Relaxed structures: In0.5Ga0.5P/In0.375Al0.625As0.5P0.5 on GaAs(001)

Each layer is strained to the substrate's lattice, and an alloy is one quasirandom cell.

A superlattice of the two layers (Al13As12Ga12In23P36), relaxed in r2SCAN:
96
Lattice="7.9917 0 0 0 7.9917 0 0 0 34.331" pbc="T T T"
Ga 0 4.033 0.666
Ga 3.992 3.992 0.707
In 0.007 7.951 0.73
Ga 3.988 7.984 0.689
P 1.988 3.996 1.97
P 5.997 4.094 2.005
P 2.12 0.002 2.095
P 5.873 7.883 2.115
In 2.035 2.042 3.55
In 5.963 2.029 3.494
In 2.036 5.952 3.545
Ga 5.948 5.95 3.48
P 7.865 5.99 4.851
P 7.98 1.99 4.987
P 4.12 5.882 4.979
P 4.016 2.111 5.098
Ga 4.045 4.035 6.445
In 7.951 4.034 6.44
In 7.943 7.943 6.444
In 4.039 7.957 6.439
P 2.11 4.106 7.791
P 5.886 4.001 7.914
P 1.997 7.878 7.909
P 5.989 0.004 8.032
Ga 2.043 5.954 9.249
In 2.038 2.032 9.254
Ga 5.953 2.039 9.272
Ga 5.961 5.963 9.26
P 0.001 5.877 10.495
P 7.884 2.122 10.601
P 4.007 5.995 10.621
P 4.106 1.991 10.73
In 7.951 7.962 11.923
Ga 4.033 4.029 11.967
Ga 7.949 4.037 11.964
Ga 4.048 7.953 12.002
P 2.003 4.004 13.191
P 2.077 0.002 13.277
P 5.981 4.103 13.341
P 5.931 7.889 13.44
In 2.02 2.029 14.749
In 5.98 2.033 14.819
In 2.008 5.972 14.758
Ga 5.983 5.963 14.809
P 7.91 5.889 16.192
P 4.078 6.052 16.207
P 3.965 1.94 16.332
P 0.037 2.12 16.294
In 0.008 7.972 17.634
Al 3.985 7.957 17.598
Al 0.043 4.031 17.668
In 3.957 4.042 17.737
As 5.874 0.008 19.082
As 6.115 3.989 19.14
As 2.114 7.873 19.144
P 1.877 4.112 19.178
In 2.01 2.024 20.622
Al 1.971 5.963 20.645
In 5.967 1.973 20.735
In 6.005 6.019 20.71
P 0.116 6.094 22.094
P 0.028 1.904 22.163
As 3.873 5.967 22.197
P 3.956 2.016 22.254
In 0.02 4.013 23.549
Al 0.07 7.982 23.502
Al 3.93 0.036 23.555
Al 3.977 3.955 23.598
P 1.973 0.016 24.912
As 6.022 0.005 24.879
P 2.095 3.984 25.003
P 5.9 3.989 24.973
Al 2.012 6.014 26.226
Al 1.967 1.984 26.27
Al 6.028 2.026 26.313
Al 5.981 5.967 26.267
P 0.029 2.106 27.627
As 0.019 5.884 27.617
As 3.98 6.109 27.645
As 3.971 1.89 27.658
In 0.022 0.036 29.085
Al 0.077 3.955 29.116
In 3.919 4.008 29.149
Al 3.963 7.986 29.172
As 6.098 3.964 30.517
As 5.914 0.022 30.579
P 1.888 4.058 30.647
As 2.063 7.912 30.691
Al 1.948 5.923 32.099
In 6.032 5.965 32.127
In 2.003 2.047 32.196
In 5.975 2.021 32.2
P 0.104 5.909 33.563
As 3.891 5.967 33.595
P 7.978 2.079 33.699
P 4 2.008 33.755
